Relaxed structures from a DFT study of the Σ13 (320)[001] symmetric tilt grain boundary in rock-salt ZrN

They can include metastable forms and reference structures, such as a clean host or a free molecule. Learned potentials proposed many of the starting structures, and made any amorphous part.

One form of the boundary (38 N and 38 Zr atoms), relaxed in r2SCAN:
76
Lattice="4.5859 0 0 2.2929 8.2673 0 0 0 24.9766" pbc="T T T"
Zr 5.732 7.327 0.02
N 3.439 7.373 0.02
N 1.146 2.202 0.593
Zr 3.439 2.251 0.61
Zr 3.439 5.461 1.224
N 5.732 5.464 1.256
Zr 1.146 0.331 2.011
N 3.439 0.338 1.977
Zr 1.146 3.542 2.397
N 3.439 3.472 2.452
N 3.439 6.826 3.299
Zr 5.732 6.852 3.52
N 1.146 1.649 3.881
Zr 3.439 1.7 3.875
Zr 3.439 4.855 4.149
N 5.732 4.819 4.164
Zr 3.439 8.127 5.508
N 5.732 8.174 5.466
Zr 1.146 3.138 5.602
N 3.439 3.091 5.596
N 5.732 4.76 7.023
Zr 3.439 4.818 7.059
Zr 3.439 1.559 7.218
N 1.146 1.586 7.283
N 3.439 6.767 7.93
Zr 5.732 6.642 8.034
N 3.439 3.387 8.71
Zr 1.146 3.454 8.783
Zr 1.146 0.292 9.197
N 3.439 0.334 9.233
N 5.732 5.435 9.919
Zr 3.439 5.42 9.989
N 1.146 2.143 10.61
Zr 3.439 2.185 10.582
N 3.439 7.334 11.207
Zr 5.732 7.303 11.207
Zr 1.146 4.127 11.797
N 3.439 4.1 11.853
Zr 1.146 0.94 12.508
N 3.439 0.894 12.508
Zr 3.439 6.016 13.098
N 5.732 6.066 13.082
N 1.146 2.803 13.745
Zr 3.439 2.806 13.712
N 3.439 7.93 14.465
Zr 5.732 7.936 14.499
Zr 5.732 4.725 14.885
N 3.439 4.795 14.94
N 3.439 1.441 15.787
Zr 1.146 1.416 16.009
Zr 3.439 6.567 16.363
N 5.732 6.618 16.369
Zr 3.439 3.413 16.637
N 1.146 3.449 16.653
N 1.146 0.093 17.955
Zr 3.439 0.141 17.996
Zr 5.732 5.13 18.09
N 3.439 5.177 18.085
Zr 3.439 3.449 19.547
N 1.146 3.507 19.511
Zr 3.439 6.709 19.706
N 5.732 6.681 19.771
N 3.439 1.5 20.418
Zr 1.146 1.625 20.522
N 3.439 4.881 21.198
Zr 5.732 4.813 21.272
N 3.439 7.933 21.721
Zr 5.732 7.975 21.685
N 1.146 2.833 22.408
Zr 3.439 2.847 22.478
Zr 3.439 6.082 23.07
N 5.732 6.124 23.098
N 3.439 0.933 23.695
Zr 1.146 0.964 23.695
Zr 5.732 4.14 24.285
N 3.439 4.167 24.341

One form of the boundary (78 N and 78 Zr atoms), relaxed in r2SCAN:
156
Lattice="9.1718 0 0 -2.2929 8.2673 0 0 0 25.84" pbc="T T T"
Zr 0.034 6.623 0.499
N 2.321 6.598 0.466
Zr 4.611 6.63 0.521
N 6.908 6.616 0.498
N 0.03 1.547 1.105
Zr 2.339 1.558 1.066
N 4.614 1.574 1.13
Zr 6.89 1.556 1.1
Zr 2.331 4.705 1.781
N 4.616 4.712 1.791
Zr 6.899 4.698 1.821
N 0.029 4.756 1.766
N 0.032 7.877 2.345
Zr 2.334 7.874 2.32
N 4.616 7.895 2.364
Zr 6.9 7.903 2.373
Zr 0.021 2.849 2.955
N 2.336 2.883 3.046
N 6.886 2.869 3.085
Zr 4.622 2.859 3.162
N 2.327 5.993 3.706
Zr 4.605 6.041 3.731
N 6.902 5.972 3.732
Zr 0.028 5.981 3.752
Zr 2.392 0.945 4.142
N 0.03 0.854 4.174
N 4.609 0.865 4.163
Zr 6.838 0.916 4.153
N 0.039 4.225 5.032
N 4.623 4.216 5.107
Zr 2.411 4.155 5.175
Zr 6.814 4.218 5.182
N 0.008 7.299 5.573
N 4.587 7.302 5.586
Zr 6.889 7.338 5.591
Zr 2.291 7.366 5.592
N 2.182 2.199 5.846
Zr 0.068 2.25 5.808
N -0.007 0.538 7.24
N 4.575 0.523 7.2
Zr 2.303 0.552 7.225
Zr 6.834 0.569 7.238
Zr -0.008 5.486 7.23
N 2.287 5.553 7.244
Zr 4.569 5.619 7.188
N 6.866 5.571 7.237
Zr 4.544 2.255 8.464
N 6.807 2.293 8.496
Zr -0.055 2.306 8.639
N 2.28 2.261 8.589
Zr 2.279 7.32 8.894
N -0.015 7.354 8.93
N 4.573 7.365 8.881
Zr 6.858 7.351 8.874
Zr 2.273 4.226 9.409
N 4.555 4.261 9.431
Zr 6.835 4.208 9.457
N -0.035 4.29 9.475
N 4.556 1.003 10.221
N -0.02 0.912 10.304
Zr 6.857 1.002 10.333
Zr 2.254 1.01 10.361
Zr -0.019 6.065 10.77
N 2.264 6.061 10.827
Zr 4.552 6.063 10.755
N 6.852 6.077 10.817
Zr -0.031 2.93 11.543
Zr 4.554 2.931 11.528
N 2.264 2.955 11.484
N 6.839 2.958 11.464
Zr 2.273 8 12.105
N 4.561 7.96 12.142
Zr 6.844 7.972 12.134
N -0.027 7.952 12.16
Zr 2.259 4.816 12.741
N 4.552 4.827 12.747
N -0.024 4.826 12.766
Zr 6.855 4.804 12.759
Zr 2.268 1.637 13.441
Zr 6.845 1.644 13.419
N -0.03 1.651 13.418
N 4.558 1.669 13.386
Zr -0.011 6.712 14.02
Zr 4.539 6.71 13.986
N 6.849 6.721 14.025
N 2.265 6.694 14.05
N 6.85 3.512 14.686
Zr -0.02 3.569 14.741
N 2.263 3.555 14.711
Zr 4.548 3.562 14.701
Zr 4.545 0.393 15.24
Zr -0.021 0.364 15.293
N 2.263 0.372 15.284
N 6.847 0.39 15.265
Zr 6.858 5.418 15.875
N -0.007 5.398 16.005
N 4.543 5.385 15.966
Zr 2.257 5.409 16.082
N 4.552 2.275 16.626
Zr 2.274 2.226 16.651
N -0.023 2.295 16.652
Zr 6.85 2.286 16.672
Zr 4.487 7.322 17.062
Zr 0.04 7.352 17.073
N 2.269 7.402 17.083
N 6.849 7.413 17.094
N 6.84 4.043 17.952
N 2.255 4.052 18.027
Zr 0.065 4.049 18.102
Zr 4.468 4.112 18.095
Zr -0.01 0.93 18.511
Zr 4.588 0.902 18.512
N 2.292 0.965 18.506
N 6.871 0.968 18.493
Zr 6.81 6.017 18.728
N 4.696 6.068 18.766
Zr 2.31 2.649 20.108
Zr 6.887 2.781 20.15
N 2.303 7.744 20.12
Zr 4.576 7.716 20.145
N 0.013 2.696 20.157
N 4.592 2.714 20.164
Zr 0.045 7.699 20.158
N 6.886 7.729 20.16
N 0.072 5.974 21.416
Zr 2.335 6.013 21.384
N 4.599 6.006 21.509
Zr 6.933 5.961 21.559
Zr 0.021 0.916 21.794
N 2.306 0.902 21.801
Zr 4.6 0.947 21.814
N 6.894 0.914 21.85
Zr 4.605 4.042 22.329
N 2.324 4.006 22.351
N 6.914 3.978 22.395
Zr 0.044 4.059 22.377
N 2.323 7.265 23.141
N 6.899 7.355 23.224
Zr 0.022 7.266 23.253
Zr 4.625 7.258 23.281
N 0.027 2.19 23.737
Zr 2.327 2.204 23.675
N 4.615 2.207 23.747
Zr 6.898 2.203 23.69
N 0.04 5.309 24.384
Zr 2.325 5.336 24.448
N 4.614 5.312 24.404
Zr 6.91 5.337 24.463
Zr 4.606 0.267 25.025
Zr 0.035 0.295 25.054
N 2.318 0.307 25.062
N 6.906 0.315 25.08
N 2.327 3.441 25.667
N 6.902 3.442 25.686
Zr 0.024 3.463 25.679
Zr 4.62 3.452 25.661

One form of the boundary (74 N and 74 Zr atoms), relaxed in r2SCAN:
148
Lattice="9.1718 0 0 2.2929 8.2673 0 0 0 24.8586" pbc="T T T"
Zr 9.172 3.237 0.027
N 2.291 3.253 0.031
Zr 4.589 3.264 0.021
N 6.884 3.282 0.052
N 2.289 6.375 0.599
Zr 4.585 6.421 0.642
N 6.887 6.37 0.599
Zr 9.178 6.41 0.638
Zr 6.884 1.358 1.248
N 9.176 1.349 1.293
Zr 2.286 1.361 1.276
N 4.581 1.361 1.286
N 4.584 4.503 1.924
Zr 2.307 4.483 2.018
Zr 6.87 4.478 2.01
N 9.179 4.495 1.971
Zr 6.88 7.653 2.449
N 9.174 7.622 2.471
Zr 2.296 7.652 2.465
N 4.586 7.721 2.543
Zr 4.574 2.595 3.247
N 2.285 2.677 3.33
N 6.892 2.686 3.281
Zr 9.188 2.673 3.432
Zr 4.597 5.817 3.797
N 2.288 5.812 3.882
N 6.887 5.787 3.885
Zr 9.167 5.815 3.892
N 4.568 0.673 4.219
Zr 6.857 0.729 4.153
N 9.196 0.697 4.212
Zr 2.317 0.69 4.334
Zr 2.224 4.096 5.437
Zr 6.972 3.993 5.502
N 9.18 3.989 5.483
N 4.589 7.208 5.618
N 9.17 7.225 5.59
Zr 2.36 7.271 5.632
Zr 6.82 7.252 5.631
N 4.712 0.583 7.026
N 9.032 0.598 7.015
Zr 6.866 0.685 7.033
Zr 9.175 5.718 7.233
N 2.288 5.714 7.261
N 6.882 5.688 7.266
Zr 4.581 5.817 7.326
Zr 4.45 2.444 7.925
Zr 9.294 2.447 7.915
N 6.893 2.582 7.944
N 2.285 2.583 7.957
N 4.587 7.527 8.749
N 9.168 7.523 8.693
Zr 2.362 7.581 8.709
Zr 6.806 7.575 8.716
Zr 6.866 4.402 9.141
N 4.583 4.398 9.207
N 9.172 4.399 9.168
Zr 2.301 4.461 9.172
Zr 2.296 1.204 9.835
N 4.574 1.267 9.869
N 9.178 1.276 9.855
Zr 6.867 1.25 9.964
Zr 9.179 6.291 10.54
N 2.285 6.271 10.565
Zr 4.572 6.26 10.592
N 6.883 6.254 10.553
N 2.289 3.134 11.13
N 6.878 3.148 11.144
Zr 4.57 3.131 11.15
Zr 9.183 3.139 11.153
Zr 2.299 8.215 11.756
N 4.582 8.225 11.797
Zr 6.871 8.206 11.775
N 9.176 8.189 11.821
Zr 2.293 5.031 12.456
N 4.581 4.985 12.481
Zr 6.876 5.003 12.451
N 9.173 5.014 12.46
N 4.578 1.897 13.028
N 9.176 1.892 13.028
Zr 6.88 1.847 13.072
Zr 2.287 1.858 13.068
N 2.289 6.918 13.722
Zr 4.58 6.909 13.677
N 6.884 6.906 13.716
Zr 9.179 6.906 13.705
N 2.286 3.772 14.4
Zr 4.595 3.789 14.44
N 6.88 3.764 14.354
Zr 9.158 3.784 14.448
N 2.29 0.645 14.9
Zr 4.585 0.614 14.878
Zr 9.168 0.616 14.894
N 6.879 0.547 14.972
N 4.572 5.581 15.711
Zr 6.891 5.672 15.677
N 9.18 5.59 15.759
Zr 2.277 5.595 15.861
Zr 6.868 2.45 16.226
Zr 2.297 2.453 16.321
N 4.577 2.48 16.314
N 9.177 2.455 16.311
Zr 4.608 7.538 16.582
N 2.269 7.571 16.642
N 6.897 7.594 16.648
Zr 9.147 7.577 16.763
Zr 9.24 4.171 17.866
N 2.284 4.278 17.912
Zr 4.493 4.275 17.932
N 2.295 1.042 18.019
N 6.876 1.059 18.048
Zr 4.645 1.016 18.061
Zr 9.105 0.996 18.061
N 2.432 7.669 19.444
Zr 4.599 7.583 19.462
N 6.752 7.684 19.455
Zr 2.29 2.549 19.662
N 4.582 2.58 19.695
N 9.177 2.553 19.69
Zr 6.883 2.451 19.755
Zr 2.171 5.821 20.345
N 4.572 5.685 20.374
N 9.18 5.685 20.386
Zr 7.014 5.823 20.355
N 2.297 0.745 21.123
Zr 4.658 0.693 21.145
Zr 9.103 0.686 21.138
N 6.877 0.74 21.178
Zr 9.163 3.806 21.601
N 2.293 3.868 21.597
Zr 4.599 3.865 21.57
N 6.881 3.87 21.636
N 2.287 6.991 22.284
N 6.89 7.001 22.298
Zr 9.169 7.064 22.264
Zr 4.598 7.017 22.393
Zr 2.286 1.976 22.97
N 4.582 2.014 22.982
Zr 6.892 2.007 23.021
N 9.18 1.996 22.994
Zr 2.282 5.129 23.582
N 4.586 5.119 23.574
Zr 6.894 5.136 23.579
N 9.175 5.133 23.559
N 6.883 0.042 24.227
N 2.289 0.078 24.25
Zr 4.593 0.061 24.205
Zr 9.165 0.052 24.185

One form of the boundary (38 N and 38 Zr atoms), relaxed in r2SCAN:
76
Lattice="4.5859 0 0 2.2929 8.2673 0 0 0 25.9747" pbc="T T T"
N 2.293 4.134 0.01
Zr 4.586 4.134 0.01
N 2.293 7.256 0.625
Zr 4.586 7.32 0.644
Zr 2.293 2.247 1.262
N 4.586 2.261 1.291
Zr 2.293 5.376 2.007
N 4.586 5.382 1.95
Zr 4.586 0.321 2.437
N 2.293 0.313 2.544
N 2.293 3.557 3.238
Zr 4.586 3.48 3.308
N 2.293 6.616 3.843
Zr 4.586 6.614 3.872
Zr 2.293 1.617 4.325
N 4.586 1.583 4.344
N 4.586 4.796 5.339
Zr 2.293 4.75 5.38
Zr 2.293 8.074 5.462
N 4.586 8.056 5.476
N 2.293 8.056 7.532
Zr 4.586 8.074 7.546
Zr 4.586 4.75 7.628
N 2.293 4.796 7.669
N 2.293 1.583 8.664
Zr 4.586 1.617 8.684
Zr 2.293 6.614 9.136
N 4.586 6.616 9.165
Zr 2.293 3.48 9.7
N 4.586 3.557 9.77
N 4.586 0.313 10.464
Zr 2.293 0.321 10.571
Zr 4.586 5.376 11.001
N 2.293 5.382 11.058
Zr 4.586 2.247 11.746
N 2.293 2.261 11.717
Zr 2.293 7.32 12.364
N 4.586 7.256 12.383
Zr 2.293 4.134 12.998
N 4.586 4.134 12.998
Zr 2.293 0.947 13.631
N 4.586 1.012 13.612
Zr 4.586 6.02 14.25
N 2.293 6.006 14.278
N 2.293 2.886 14.938
Zr 4.586 2.892 14.994
Zr 2.293 7.946 15.425
N 4.586 7.954 15.532
N 4.586 4.71 16.225
Zr 2.293 4.787 16.296
N 4.586 1.652 16.831
Zr 2.293 1.653 16.859
N 2.293 6.685 17.331
Zr 4.586 6.651 17.312
N 2.293 3.472 18.326
Zr 4.586 0.194 18.449
Zr 4.586 3.518 18.367
N 2.293 0.211 18.463
Zr 2.293 0.194 20.533
N 4.586 0.211 20.519
Zr 2.293 3.518 20.616
N 4.586 3.472 20.657
Zr 2.293 6.651 21.671
N 4.586 6.685 21.652
Zr 4.586 1.653 22.124
N 2.293 1.652 22.152
Zr 4.586 4.787 22.687
N 2.293 4.71 22.758
N 2.293 7.954 23.451
Zr 4.586 7.946 23.558
Zr 2.293 2.892 23.989
N 4.586 2.886 24.045
Zr 2.293 6.02 24.733
N 4.586 6.006 24.705
Zr 4.586 0.947 25.351
N 2.293 1.012 25.371

One form of the boundary (38 N and 38 Zr atoms), relaxed in r2SCAN:
76
Lattice="4.5859 0 0 2.2929 8.2673 0 0 0 25.7898" pbc="T T T"
N 2.293 3.193 0.015
N 2.293 6.31 0.62
Zr 4.586 6.337 0.68
Zr 2.293 1.269 1.174
N 4.586 1.314 1.281
N 4.586 4.477 1.949
Zr 2.293 4.467 2.038
Zr 2.293 7.592 2.5
N 4.586 7.644 2.512
N 2.293 2.543 2.992
Zr 4.586 2.545 3.15
Zr 4.586 5.836 3.945
N 2.293 5.793 4.02
N 4.586 0.664 4.257
Zr 2.293 0.771 4.302
N 2.293 2.214 5.797
Zr 2.293 4.157 5.797
N 4.586 7.321 5.797
Zr 2.293 7.372 5.797
N 4.586 0.664 7.338
Zr 2.293 0.771 7.293
N 2.293 5.793 7.575
Zr 4.586 5.836 7.65
Zr 4.586 2.545 8.445
N 2.293 2.543 8.603
Zr 2.293 7.592 9.095
N 4.586 7.644 9.083
Zr 2.293 4.467 9.557
N 4.586 4.477 9.646
N 4.586 1.314 10.314
Zr 2.293 1.269 10.421
Zr 4.586 6.337 10.915
N 2.293 6.31 10.975
N 2.293 3.193 11.58
Zr 4.586 3.201 11.629
Zr 0 0 12.245
N 2.293 0 12.245
Zr 2.293 5.067 12.861
N 4.586 5.074 12.91
N 4.586 1.957 13.515
Zr 2.293 1.93 13.575
Zr 4.586 6.999 14.069
N 2.293 6.953 14.176
N 2.293 3.791 14.844
Zr 4.586 3.8 14.933
N 2.293 0.623 15.406
Zr 4.586 0.675 15.395
N 4.586 5.724 15.887
Zr 2.293 5.722 16.045
Zr 2.293 2.431 16.84
N 4.586 2.474 16.915
Zr 4.586 7.497 17.197
N 2.293 7.603 17.152
N 2.293 0.946 18.692
Zr 4.586 0.895 18.692
Zr 4.586 4.11 18.692
N 4.586 6.053 18.692
Zr 4.586 7.497 20.188
N 2.293 7.603 20.233
Zr 2.293 2.431 20.545
N 4.586 2.474 20.47
Zr 2.293 5.722 21.34
N 4.586 5.724 21.498
N 2.293 0.623 21.978
Zr 4.586 0.675 21.99
N 2.293 3.791 22.541
Zr 4.586 3.8 22.452
N 2.293 6.953 23.209
Zr 4.586 6.999 23.315
Zr 2.293 1.93 23.81
N 4.586 1.957 23.87
Zr 2.293 5.067 24.524
N 4.586 5.074 24.475
Zr 0 0 25.14
N 2.293 0 25.14
Zr 4.586 3.201 25.756

The cleaved cell (38 N and 38 Zr atoms, net moment 1.4 μB), relaxed in r2SCAN:
76
Lattice="4.5859 0 0 2.2929 8.2673 0 0 0 37.9766" pbc="T T F"
N 5.736 4.86 6.484
Zr 3.443 4.885 6.626
N 3.443 6.732 7.607
Zr 5.736 6.677 7.783
N 3.443 3.567 8.24
Zr 1.15 3.568 8.279
Zr 1.15 0.259 8.953
N 3.443 0.309 8.961
N 5.736 5.432 9.539
Zr 3.443 5.454 9.621
Zr 3.443 2.232 10.032
N 1.15 2.208 10.189
Zr 5.736 7.326 10.899
N 3.443 7.387 10.856
Zr 1.15 4.141 11.39
N 3.443 4.095 11.472
Zr 1.15 0.984 12.127
N 3.443 0.951 12.101
Zr 3.443 6.057 12.725
N 5.736 6.07 12.74
Zr 3.443 2.832 13.329
N 1.15 2.852 13.347
N 3.443 7.973 14.085
Zr 5.736 7.962 14.155
Zr 5.736 4.758 14.523
N 3.443 4.824 14.559
N 3.443 1.477 15.411
Zr 1.15 1.436 15.654
Zr 3.443 6.597 15.992
N 5.736 6.64 16.001
Zr 3.443 3.438 16.27
N 1.15 3.472 16.284
N 1.15 0.122 17.587
Zr 3.443 0.166 17.613
N 3.443 5.207 17.721
Zr 5.736 5.165 17.715
N 1.15 3.547 19.151
Zr 3.443 3.483 19.179
Zr 3.443 6.747 19.332
N 5.736 6.716 19.41
N 3.443 1.533 20.047
Zr 1.15 1.667 20.173
N 3.443 4.909 20.825
Zr 5.736 4.851 20.909
Zr 5.736 8.02 21.326
N 3.443 7.967 21.354
N 1.15 2.877 22.058
Zr 3.443 2.892 22.116
Zr 3.443 6.111 22.697
N 5.736 6.143 22.722
Zr 1.15 1 23.32
N 3.443 0.977 23.336
N 3.443 4.2 24.005
Zr 5.736 4.17 23.955
Zr 5.736 7.35 24.599
N 3.443 7.38 24.625
N 1.15 2.253 25.207
Zr 3.443 2.276 25.247
Zr 3.443 5.48 25.903
N 5.736 5.464 25.912
N 3.443 0.327 26.503
Zr 1.15 0.367 26.532
Zr 1.15 3.53 27.093
N 3.443 3.597 27.127
N 3.443 6.713 27.811
Zr 5.736 6.723 27.94
N 1.15 1.635 28.433
Zr 3.443 1.669 28.361
Zr 3.443 4.732 29.035
N 5.736 4.79 29.013
Zr 3.443 8.053 29.697
N 5.736 8.053 29.741
Zr 1.15 2.892 30.195
N 3.443 2.951 30.376
Zr 3.443 1.105 31.355
N 1.15 1.075 31.492
